Relaxed point defects in Ni13Ga3Ge6 (P3121)

Each is one defect in a periodic cell, named by the atoms that it adds and removes. Nearby atoms may have rearranged, and its site needn't be the most stable one. Unless it was free, the lattice is the bulk crystal's, which may come from another functional.

One Ni vacancy (Ga27Ge54Ni116), relaxed in r2SCAN:
197
Lattice="-11.7246 -6.7692 0 11.7246 -6.7692 0 0 0 14.9486" pbc="T T T"
Ni -5.84 -10.114 0.001
Ni 5.809 -10.129 0.038
Ni -3.919 -6.821 0.008
Ni 3.874 -6.819 0.012
Ni 1.913 -3.408 0.033
Ni -1.914 -3.342 0.003
Ni -0.031 -0.033 0.003
Ni -1.907 -10.114 0.053
Ge -1.891 -7.65 1.147
Ge 3.621 -11.434 1.161
Ga 0.252 -11.349 1.163
Ge 1.775 -7.992 1.214
Ge -5.856 -7.901 1.205
Ge 9.773 -7.887 1.21
Ge 5.855 -7.578 1.153
Ge -9.776 -7.516 1.157
Ga -3.579 -4.705 1.2
Ge -0.269 -4.679 1.165
Ga 4.198 -4.683 1.19
Ge 7.503 -4.692 1.174
Ni -1.979 -12.332 1.267
Ni 7.743 -9.057 1.303
Ni -5.877 -5.583 1.264
Ni 1.937 -5.648 1.272
Ni 3.812 -2.26 1.292
Ni -3.805 -9.087 1.377
Ni 3.938 -9.048 1.387
Ni 0.097 -2.294 1.393
Ni 0.004 -13.533 2.485
Ga -1.9 -10.204 2.487
Ni -5.864 -10.088 2.498
Ni 1.915 -10.069 2.488
Ni -3.907 -6.79 2.49
Ni -0.014 -6.818 2.471
Ni 3.957 -6.758 2.494
Ni 7.776 -6.751 2.484
Ni -7.859 -6.731 2.48
Ga 1.996 -3.468 2.485
Ga -5.834 -3.448 2.487
Ni -1.941 -3.335 2.501
Ni -1.953 -8 3.567
Ni 5.871 -8 3.603
Ni 1.954 -1.225 3.579
Ni -3.86 -11.223 3.688
Ni -0.044 -11.223 3.686
Ni 3.963 -11.221 3.686
Ni -3.943 -4.463 3.715
Ni 0.056 -4.456 3.679
Ni 3.873 -4.458 3.726
Ge 1.951 -12.402 3.767
Ge -4.206 -8.854 3.829
Ge 0.288 -8.855 3.813
Ge 3.611 -8.852 3.82
Ge -7.522 -8.848 3.815
Ga -5.86 -5.994 3.791
Ga 1.957 -5.998 3.781
Ga 9.765 -5.99 3.792
Ge -1.951 -5.643 3.76
Ge 5.861 -5.642 3.781
Ge -3.604 -2.084 3.82
Ge -0.295 -2.078 3.827
Ni -1.955 -10.12 4.947
Ni 1.955 -3.347 4.95
Ni 1.959 -10.194 5.003
Ni 5.869 -10.125 4.954
Ni -11.674 -6.751 4.974
Ni -7.868 -6.771 4.982
Ni -3.845 -6.773 4.979
Ni -0.058 -6.754 4.974
Ni 3.948 -6.774 4.98
Ni 7.767 -6.767 4.987
Ni -1.949 -3.42 5.013
Ni 5.866 -3.413 5.013
Ge -0.289 -11.445 6.128
Ge -7.516 -4.687 6.145
Ge -4.199 -4.685 6.133
Ge 0.292 -4.679 6.143
Ge 3.606 -4.687 6.136
Ge 8.114 -4.684 6.147
Ni -3.941 -9.074 6.247
Ni 3.871 -9.078 6.24
Ge -9.769 -7.894 6.184
Ge -1.951 -7.895 6.188
Ge 5.861 -7.898 6.19
Ga -5.86 -7.546 6.175
Ga 1.949 -7.544 6.169
Ga 9.77 -7.537 6.179
Ni -0.035 -2.295 6.236
Ni 0.058 -9.08 6.268
Ni -3.851 -2.314 6.283
Ni 3.963 -2.318 6.284
Ni 1.958 -12.309 6.378
Ni -1.953 -5.539 6.383
Ni 5.859 -5.539 6.37
Ni 0.005 -13.528 7.472
Ni -1.944 -10.198 7.461
Ga -5.821 -10.081 7.475
Ga 1.994 -10.08 7.47
Ni -7.856 -6.794 7.483
Ni -3.906 -6.758 7.476
Ni -0.044 -6.796 7.481
Ni 3.915 -6.759 7.473
Ni 7.767 -6.793 7.486
Ni -5.858 -3.437 7.464
Ni 1.95 -3.436 7.462
Ga -1.91 -3.309 7.475
Ni 0.091 -11.236 8.573
Ni -3.816 -4.462 8.577
Ni 3.993 -4.458 8.573
Ni 3.827 -11.262 8.663
Ni -5.886 -7.956 8.712
Ni 1.935 -7.951 8.7
Ni -0.081 -4.499 8.67
Ni 7.742 -4.49 8.659
Ni -1.982 -1.18 8.709
Ge -1.951 -12.408 8.761
Ge -0.291 -8.862 8.804
Ge 7.518 -8.854 8.802
Ga -3.595 -8.848 8.773
Ga 4.218 -8.849 8.771
Ge -9.77 -5.989 8.812
Ge -1.953 -5.99 8.816
Ge 5.859 -5.978 8.815
Ge -5.86 -5.641 8.759
Ge 1.953 -5.639 8.761
Ga 0.305 -2.079 8.77
Ge 3.608 -2.082 8.8
Ni 1.919 -10.164 9.935
Ni -1.979 -3.393 9.939
Ni 5.835 -3.407 9.939
Ni -0.023 -13.498 9.969
Ni -1.923 -10.202 9.969
Ni 0.029 -6.768 9.997
Ni -7.782 -6.742 9.995
Ni -3.931 -6.726 9.972
Ni 3.882 -6.724 9.968
Ni 7.838 -6.739 9.994
Ni -5.837 -3.434 9.968
Ni 1.976 -3.423 9.965
Ge -3.911 -10.951 11.128
Ge 3.917 -10.946 11.124
Ge -5.557 -8.073 11.124
Ge 2.238 -8.067 11.122
Ge 0 -4.161 11.13
Ge -1.652 -1.3 11.125
Ge -0.001 -11.286 11.19
Ga -2.255 -8.078 11.162
Ga 5.548 -8.082 11.164
Ni 5.91 -5.657 11.238
Ni -9.708 -5.644 11.222
Ni -1.885 -5.647 11.227
Ge -3.902 -4.513 11.176
Ge 3.903 -4.513 11.174
Ga 1.648 -1.306 11.17
Ni 0.019 -8.963 11.285
Ni -7.788 -8.945 11.255
Ni 7.839 -8.941 11.254
Ni -5.94 -5.698 11.374
Ni 1.86 -5.688 11.355
Ni 9.684 -5.694 11.36
Ni -5.823 -10.132 12.449
Ni 2.023 -10.124 12.445
Ni -0.007 -13.529 12.465
Ni -1.948 -10.183 12.476
Ga -7.901 -6.779 12.456
Ni -3.902 -6.781 12.468
Ga -0.079 -6.78 12.462
Ni 3.871 -6.794 12.466
Ga 7.732 -6.771 12.458
Ni -5.796 -3.415 12.472
Ni -1.942 -3.364 12.451
Ni 2.019 -3.415 12.469
Ni 1.849 -7.869 13.6
Ni -5.949 -7.848 13.559
Ni 9.682 -7.847 13.556
Ni -7.779 -4.596 13.627
Ni 0.019 -4.571 13.602
Ge -3.905 -9.032 13.747
Ge 3.907 -9.026 13.75
Ni -9.704 -7.902 13.706
Ni -1.88 -7.907 13.704
Ni 5.922 -7.889 13.684
Ni 7.824 -4.6 13.658
Ge -0.001 -2.248 13.749
Ge -1.67 -12.236 13.802
Ga 1.66 -12.24 13.76
Ge 0.009 -9.378 13.796
Ge -5.551 -5.47 13.806
Ga -2.243 -5.476 13.771
Ge 2.234 -5.49 13.802
Ga 5.536 -5.468 13.757
Ge -3.906 -2.6 13.798
Ge 3.91 -2.607 13.789
Ni 1.971 -10.122 14.944
Ni -7.783 -6.774 14.92
Ni 0.014 -6.754 14.922
Ni 7.843 -6.792 14.925

One Ga vacancy (Ga26Ge54Ni117), relaxed in r2SCAN:
197
Lattice="-11.7246 -6.7692 0 11.7246 -6.7692 0 0 0 14.9486" pbc="T T T"
Ni -5.852 -10.109 -0.001
Ni -1.988 -10.116 0.028
Ni -5.858 -3.39 0.015
Ni 1.937 -3.362 0.026
Ge 5.852 -7.571 1.146
Ge -1.971 -7.542 1.132
Ge -0.309 -4.687 1.15
Ni -1.98 -12.354 1.234
Ga 0.312 -11.458 1.174
Ge 3.593 -11.458 1.177
Ge -5.865 -7.903 1.218
Ge 1.954 -7.901 1.193
Ge -9.77 -7.581 1.159
Ga -3.637 -4.674 1.154
Ga 4.214 -4.706 1.18
Ge 7.515 -4.684 1.156
Ge -1.947 -1.123 1.191
Ni 3.989 -9.105 1.341
Ni -0.09 -9.04 1.314
Ni 7.748 -9.035 1.337
Ni -5.908 -5.584 1.251
Ni 1.926 -5.583 1.26
Ni 3.833 -2.303 1.325
Ni -3.82 -9.078 1.404
Ni 0.082 -2.316 1.397
Ga -1.914 -10.236 2.491
Ni -5.857 -10.123 2.503
Ni 1.945 -10.074 2.503
Ni -11.715 -6.773 2.482
Ni -7.85 -6.778 2.482
Ni -3.918 -6.764 2.477
Ni 3.903 -6.813 2.48
Ni -0.061 -6.731 2.474
Ni 7.767 -6.729 2.478
Ga -5.835 -3.457 2.483
Ga 1.987 -3.464 2.495
Ni -1.954 -3.371 2.495
Ni -1.968 -7.993 3.57
Ni 5.869 -8 3.59
Ni 1.948 -1.23 3.604
Ni -3.851 -11.219 3.698
Ni -0.036 -11.229 3.723
Ni 3.949 -11.231 3.677
Ni -3.954 -4.456 3.718
Ni 0.058 -4.451 3.695
Ni 3.869 -4.479 3.71
Ge 1.948 -12.412 3.761
Ge -7.53 -8.866 3.829
Ge -4.211 -8.851 3.829
Ge 3.618 -8.86 3.824
Ge 0.283 -8.849 3.823
Ge 8.121 -8.848 3.814
Ga -5.869 -5.988 3.789
Ga 1.949 -6.007 3.782
Ga 9.769 -5.995 3.777
Ge -1.961 -5.634 3.765
Ge 5.864 -5.646 3.77
Ge -0.307 -2.08 3.824
Ni 1.957 -10.185 5.013
Ni -1.948 -10.107 4.955
Ni 5.849 -10.125 4.951
Ni -11.682 -6.766 4.98
Ni -7.871 -6.765 4.985
Ni -3.859 -6.766 4.975
Ni -0.06 -6.77 4.98
Ni 3.959 -6.767 4.98
Ni 7.768 -6.768 4.984
Ni -1.951 -3.408 5.008
Ni 1.968 -3.356 4.96
Ni 5.857 -3.418 5.013
Ge -0.302 -11.45 6.136
Ge -7.528 -4.677 6.149
Ge -4.21 -4.68 6.129
Ge 0.296 -4.683 6.149
Ge 3.618 -4.683 6.137
Ge -3.608 -11.452 6.152
Ni -3.949 -9.07 6.24
Ni 3.869 -9.066 6.245
Ge -9.771 -7.894 6.193
Ge -1.957 -7.892 6.195
Ge 5.863 -7.895 6.191
Ga -5.864 -7.536 6.173
Ga 1.949 -7.535 6.18
Ga 9.771 -7.54 6.181
Ni -0.032 -2.304 6.242
Ni 0.056 -9.08 6.287
Ni -3.854 -2.315 6.277
Ni 3.965 -2.308 6.291
Ni 1.95 -12.307 6.369
Ni -1.959 -5.532 6.37
Ni 5.867 -5.539 6.377
Ni 0.008 -13.524 7.478
Ni -1.963 -10.196 7.467
Ga -5.817 -10.082 7.478
Ga 1.997 -10.074 7.479
Ni -7.858 -6.779 7.495
Ni -3.896 -6.757 7.471
Ni -0.049 -6.782 7.486
Ni 3.913 -6.761 7.476
Ni 7.779 -6.793 7.489
Ni -5.864 -3.42 7.469
Ni 1.96 -3.437 7.469
Ga -1.907 -3.3 7.474
Ni 0.089 -11.22 8.57
Ni -3.821 -4.455 8.555
Ni 4.004 -4.465 8.584
Ni 3.833 -11.252 8.674
Ni -5.878 -7.943 8.688
Ni 1.924 -7.947 8.709
Ni -0.076 -4.479 8.672
Ni 7.728 -4.492 8.681
Ni -1.965 -1.173 8.718
Ge -1.952 -12.4 8.769
Ge -8.1 -8.856 8.805
Ga 4.205 -8.853 8.793
Ge 7.526 -8.855 8.812
Ga -3.606 -8.846 8.786
Ge -0.304 -8.846 8.806
Ge -9.769 -5.968 8.81
Ge -1.959 -5.967 8.821
Ge 5.863 -5.997 8.811
Ge -5.859 -5.629 8.751
Ge 1.955 -5.632 8.766
Ga 0.322 -2.066 8.783
Ni 1.932 -10.16 9.946
Ni -5.892 -10.13 9.945
Ni -2.003 -3.402 9.936
Ni -0.01 -13.489 9.977
Ni -1.923 -10.202 9.969
Ni -7.794 -6.755 10.001
Ni -3.938 -6.721 9.968
Ni 0.023 -6.739 9.995
Ni 3.881 -6.725 9.97
Ni 7.85 -6.747 9.999
Ni -5.839 -3.421 9.977
Ni 1.987 -3.397 9.972
Ge -3.905 -10.923 11.14
Ge 2.261 -8.064 11.132
Ge -5.651 -8.007 11.143
Ge 0 -4.147 11.13
Ge -1.645 -1.292 11.125
Ge 0 -11.269 11.182
Ge 3.909 -11.065 11.174
Ga -2.267 -8.069 11.159
Ga 5.541 -8.073 11.171
Ni -9.729 -5.634 11.228
Ni -1.889 -5.643 11.242
Ni 5.926 -5.635 11.213
Ge -3.901 -4.501 11.197
Ge 3.911 -4.496 11.179
Ga 1.746 -1.237 11.197
Ni -7.794 -8.95 11.289
Ni 0.029 -8.936 11.265
Ni 7.833 -8.941 11.272
Ni -5.905 -5.665 11.329
Ni 1.864 -5.675 11.341
Ni 9.682 -5.688 11.377
Ni -1.912 -3.34 12.447
Ni 0.017 -13.514 12.466
Ni -1.899 -10.164 12.468
Ni -5.811 -10.124 12.451
Ni 2.059 -10.144 12.452
Ni -3.937 -6.778 12.457
Ga -0.067 -6.768 12.464
Ga 7.718 -6.77 12.464
Ni -7.847 -6.676 12.478
Ni 3.895 -6.711 12.455
Ni -5.913 -3.424 12.475
Ni 1.983 -3.403 12.47
Ni -5.937 -7.86 13.588
Ni 1.917 -7.881 13.561
Ni 9.69 -7.822 13.554
Ga 1.962 -12.263 13.73
Ge 3.915 -9.226 13.732
Ge -3.91 -9.021 13.741
Ni -9.708 -7.88 13.684
Ni -1.897 -7.873 13.681
Ni 5.865 -7.918 13.678
Ga -2.302 -5.445 13.747
Ni 0.007 -4.59 13.654
Ni 7.864 -4.596 13.656
Ge 0.006 -2.247 13.738
Ge -1.605 -12.213 13.791
Ge 0.016 -9.361 13.788
Ge -5.908 -5.51 13.759
Ge 2.239 -5.477 13.793
Ga 5.568 -5.469 13.759
Ge -3.922 -2.582 13.777
Ge 3.906 -2.495 13.765
Ni 1.983 -10.143 14.945
Ni -3.971 -6.793 14.932
Ni 0.046 -6.805 14.913
Ni 3.879 -6.826 14.933
Ni 7.814 -6.812 14.916
Ni -7.813 -6.739 14.929
Ni -1.937 -3.318 14.942
Ni 0.004 -0.038 14.941

One Ge vacancy (Ga27Ge53Ni117), relaxed in r2SCAN:
197
Lattice="-11.7246 -6.7692 0 11.7246 -6.7692 0 0 0 14.9486" pbc="T T T"
Ni -1.988 -10.119 0.031
Ni 5.822 -10.132 0.026
Ni 1.904 -3.416 0.017
Ga 0.292 -11.435 1.149
Ge -1.94 -7.591 1.108
Ge 5.858 -7.557 1.145
Ge -0.274 -4.681 1.137
Ni -1.986 -12.358 1.243
Ge -5.867 -7.897 1.198
Ge 1.945 -7.91 1.164
Ge -9.772 -7.531 1.152
Ge -8.103 -4.68 1.159
Ga -3.587 -4.692 1.175
Ga 4.21 -4.686 1.178
Ge 7.514 -4.683 1.163
Ge -1.951 -1.132 1.195
Ni 7.738 -9.049 1.297
Ni -5.875 -5.584 1.255
Ni 1.944 -5.598 1.299
Ni 3.815 -2.274 1.274
Ni -3.834 -9.075 1.399
Ni -0.075 -9.052 1.354
Ni 3.994 -9.068 1.396
Ni 0.096 -2.3 1.388
Ni 0.009 -13.53 2.482
Ga -1.924 -10.235 2.49
Ni -5.873 -10.103 2.499
Ni 1.966 -10.123 2.497
Ni -7.846 -6.753 2.478
Ni -3.886 -6.777 2.481
Ni 3.931 -6.776 2.487
Ni -0.062 -6.73 2.484
Ni 7.77 -6.745 2.477
Ga -5.817 -3.46 2.488
Ga 1.996 -3.451 2.487
Ni -1.945 -3.333 2.492
Ni -1.95 -8.004 3.583
Ni 5.864 -8.004 3.589
Ni 1.953 -1.225 3.582
Ni -3.858 -11.225 3.685
Ni -0.037 -11.225 3.715
Ni 3.97 -11.226 3.685
Ni -3.941 -4.465 3.714
Ni 3.869 -4.466 3.718
Ni 0.06 -4.448 3.689
Ge 1.953 -12.408 3.765
Ge -7.524 -8.854 3.813
Ge -4.202 -8.853 3.829
Ge 3.609 -8.852 3.824
Ge 0.306 -8.847 3.814
Ga -5.856 -6 3.783
Ga 1.953 -6.004 3.785
Ga 9.769 -5.995 3.778
Ge -1.95 -5.642 3.758
Ge 5.86 -5.644 3.769
Ge -3.608 -2.083 3.812
Ge -0.298 -2.079 3.822
Ni 1.963 -10.191 5.007
Ni -1.957 -10.123 4.955
Ni 5.869 -10.124 4.954
Ni -11.676 -6.768 4.978
Ni -7.87 -6.768 4.98
Ni -3.851 -6.77 4.98
Ni -0.05 -6.768 4.98
Ni 3.957 -6.769 4.981
Ni 7.765 -6.771 4.979
Ni -1.955 -3.415 5.006
Ni 5.867 -3.415 5.007
Ni 1.964 -3.347 4.952
Ge -0.299 -11.456 6.134
Ge -7.524 -4.685 6.146
Ge -4.2 -4.686 6.134
Ge 0.305 -4.689 6.141
Ge 3.614 -4.683 6.136
Ge 8.116 -4.686 6.147
Ni 3.871 -9.073 6.242
Ge -1.952 -7.897 6.196
Ge 5.861 -7.896 6.188
Ga -5.859 -7.537 6.178
Ga 1.953 -7.538 6.174
Ga 9.769 -7.545 6.178
Ni -0.036 -2.311 6.24
Ge 1.953 -1.129 6.189
Ni -3.944 -9.073 6.25
Ni 0.059 -9.09 6.268
Ni -3.855 -2.315 6.28
Ni 3.97 -2.311 6.276
Ni 1.951 -12.313 6.374
Ni -1.95 -5.536 6.373
Ni 5.866 -5.537 6.369
Ni -0.002 -13.534 7.473
Ni -1.945 -10.199 7.467
Ga -5.823 -10.081 7.473
Ga 1.994 -10.088 7.471
Ni -7.854 -6.788 7.482
Ni -3.894 -6.753 7.479
Ni -0.063 -6.811 7.478
Ni 3.928 -6.758 7.474
Ni 7.777 -6.789 7.482
Ni -5.868 -3.443 7.462
Ni 1.967 -3.413 7.464
Ga -1.92 -3.306 7.473
Ni 0.09 -11.237 8.574
Ni -3.821 -4.456 8.58
Ni -0.071 -4.489 8.614
Ni 3.988 -4.464 8.578
Ni 3.817 -11.264 8.681
Ni -5.882 -7.955 8.704
Ni 1.941 -7.949 8.668
Ni 7.736 -4.488 8.657
Ni -1.988 -1.19 8.722
Ge -0.279 -8.858 8.825
Ga 4.211 -8.851 8.782
Ga -3.592 -8.845 8.785
Ge 7.504 -8.848 8.792
Ge -9.774 -5.998 8.807
Ge -1.944 -5.969 8.839
Ge 5.854 -5.981 8.814
Ge -5.863 -5.641 8.762
Ge 1.953 -5.641 8.755
Ge 9.771 -5.64 8.767
Ga 0.299 -2.085 8.785
Ge 3.608 -2.09 8.805
Ni 1.905 -10.13 9.939
Ni -1.946 -3.431 9.945
Ni 5.824 -3.403 9.934
Ni -0.025 -13.493 9.966
Ni -1.915 -10.192 9.967
Ni -7.789 -6.758 9.991
Ni -3.918 -6.724 9.972
Ni 0.051 -6.739 9.987
Ni 3.862 -6.732 9.973
Ni 7.832 -6.738 9.99
Ni 1.961 -3.451 9.974
Ni -5.835 -3.431 9.963
Ge -3.909 -10.943 11.122
Ge 3.911 -10.929 11.128
Ge -5.561 -8.07 11.118
Ge 2.14 -8.009 11.111
Ge -0.001 -4.297 11.119
Ge -1.641 -1.312 11.127
Ge 0.001 -11.25 11.213
Ni 7.849 -8.953 11.232
Ga 5.554 -8.076 11.157
Ga -2.187 -8.033 11.163
Ni -9.715 -5.635 11.203
Ni 5.912 -5.644 11.224
Ge -3.881 -4.525 11.175
Ge 3.885 -4.526 11.188
Ga 1.648 -1.31 11.161
Ni -7.792 -8.958 11.256
Ni 0.001 -8.927 11.323
Ni -5.947 -5.686 11.347
Ni -1.872 -5.682 11.296
Ni 9.693 -5.696 11.345
Ni 1.851 -5.701 11.425
Ni -5.814 -10.128 12.445
Ni 2.025 -10.125 12.433
Ni -1.939 -3.358 12.446
Ni -0.001 -13.534 12.454
Ni -1.967 -10.177 12.457
Ga -7.906 -6.77 12.452
Ni -3.929 -6.764 12.454
Ni 3.906 -6.765 12.454
Ga 7.738 -6.771 12.453
Ni -5.796 -3.412 12.463
Ni 2.003 -3.404 12.468
Ni 1.863 -7.838 13.498
Ni 0.005 -4.623 13.548
Ni -5.946 -7.853 13.559
Ni -1.877 -7.865 13.618
Ni 9.697 -7.838 13.561
Ni -7.78 -4.586 13.643
Ga 1.648 -12.216 13.742
Ge -3.884 -9.016 13.73
Ge 3.89 -9.015 13.716
Ni -9.716 -7.899 13.702
Ni 5.915 -7.895 13.682
Ni 7.836 -4.591 13.669
Ge 0.003 -2.286 13.725
Ge -1.637 -12.21 13.781
Ga 0.004 -9.301 13.781
Ge -5.555 -5.467 13.79
Ga -2.183 -5.514 13.759
Ge 2.145 -5.533 13.809
Ga 5.551 -5.462 13.751
Ge -3.901 -2.597 13.783
Ge 3.905 -2.61 13.777
Ni -5.835 -10.104 14.946
Ni 2.008 -10.101 14.944
Ni -7.788 -6.781 14.915
Ni -3.92 -6.818 14.939
Ni 0.044 -6.785 14.922
Ni 3.872 -6.808 14.938
Ni 7.836 -6.8 14.916
Ni -1.909 -3.351 14.938
Ni -0.025 -0.043 14.94
